Relaxed crystal structures

CdInGaSnP4 (I-4), relaxed in HSE06:
{"group": "I-4", "cell": {"a": 5.802, "c": 11.464}, "sites": [["Cd", "2a", 0, 0, 0], ["Sn", "2b", 0, 0, 0.5], ["In", "2c", 0, 0.5, 0.25], ["Ga", "2d", 0, 0.5, 0.75], ["P", "8g", 0.2667, 0.2407, 0.1296]]}

In4GaP5 (I-4), relaxed in HSE06:
{"group": "I-4", "cell": {"a": 9.182, "c": 5.816}, "sites": [["Ga", "2a", 0, 0, 0], ["In", "8g", 0.399, 0.2037, -0.0005], ["P", "2c", 0, 0.5, 0.25], ["P", "8g", 0.1911, 0.094, 0.2345]]}

In2Ga2AsP3 (C2), relaxed in HSE06:
{"group": "C2", "cell": {"a": 12.742, "b": 5.741, "c": 5.743, "beta": 116.56}, "sites": [["Ga", "4c", 0.1274, 0.008, 0.3838], ["In", "4c", 0.1267, 0.4973, 0.8714], ["As", "2a", 0, 0.7791, 0], ["P", "2b", 0, 0.2278, 0.5], ["P", "4c", 0.2498, 0.2535, 0.2749]]}

MgInGaSnP4 (I-4), relaxed in HSE06:
{"group": "I-4", "cell": {"a": 5.779, "c": 11.43}, "sites": [["Mg", "2a", 0, 0, 0], ["Sn", "2b", 0, 0, 0.5], ["In", "2c", 0, 0.5, 0.25], ["Ga", "2d", 0, 0.5, 0.75], ["P", "8g", 0.2641, 0.2377, 0.1283]]}

TlInGa2P4 (I-4), relaxed in HSE06:
{"group": "I-4", "cell": {"a": 5.718, "c": 11.334}, "sites": [["Ga", "2a", 0, 0, 0], ["In", "2b", 0, 0, 0.5], ["Ga", "2c", 0, 0.5, 0.25], ["Tl", "2d", 0, 0.5, 0.75], ["P", "8g", 0.221, 0.2534, 0.1236]]}

In4GaP5 (I-4m2), relaxed in HSE06:
{"group": "I-4m2", "cell": {"a": 4.105, "c": 29.18}, "sites": [["Ga", "2a", 0, 0, 0], ["In", "4e", 0, 0, 0.1986], ["In", "4e", 0, 0, 0.4043], ["P", "4f", 0, 0.5, 0.044], ["P", "4f", 0, 0.5, 0.8529], ["P", "2c", 0, 0.5, 0.25]]}

In3GaP4 (Pmn21), relaxed in HSE06:
{"group": "Pmn2_1", "cell": {"a": 8.174, "b": 7.073, "c": 6.711}, "sites": [["Ga", "2a", 0, 0.8314, 0], ["In", "2a", 0, 0.1604, 0.5002], ["In", "4b", 0.249, 0.3311, 0.0012], ["P", "2a", 0, 0.8281, 0.3549], ["P", "2a", 0, 0.1475, 0.8813], ["P", "4b", 0.2616, 0.3265, 0.382]]}

In4GaP5 (Cmc21), relaxed in HSE06:
{"group": "Cmc2_1", "cell": {"a": 20.554, "b": 7.104, "c": 6.722}, "sites": [["Ga", "4a", 0, 0.3388, 0], ["In", "8b", 0.1971, 0.3342, 0.004], ["In", "8b", 0.404, 0.331, 1.0027], ["P", "4a", 0, 0.3531, 0.3582], ["P", "8b", 0.1998, 0.3276, 0.3821], ["P", "8b", 0.4069, 0.3268, 0.3838]]}

In4GaP5 (C2), relaxed in HSE06:
{"group": "C2", "cell": {"a": 12.981, "b": 5.815, "c": 12.995, "beta": 89.94}, "sites": [["In", "2a", 0, 0, 0], ["In", "4c", 0.7999, 0.5003, 0.099], ["Ga", "4c", 0.0993, 0.5001, 0.1993], ["In", "4c", 0.9006, -0.0003, 0.2971], ["In", "4c", 0.199, -0.0012, 0.3951], ["In", "2b", 0, 0.4983, 0.5], ["P", "4c", 0.0507, 0.7356, 0.3423], ["P", "4c", 0.1481, 0.7381, 0.0574], ["P", "4c", 0.2431, 0.2652, 0.2448], ["P", "4c", 0.9567, 0.2636, 0.1515], ["P", "4c", 0.8494, 0.2453, 0.4501]]}
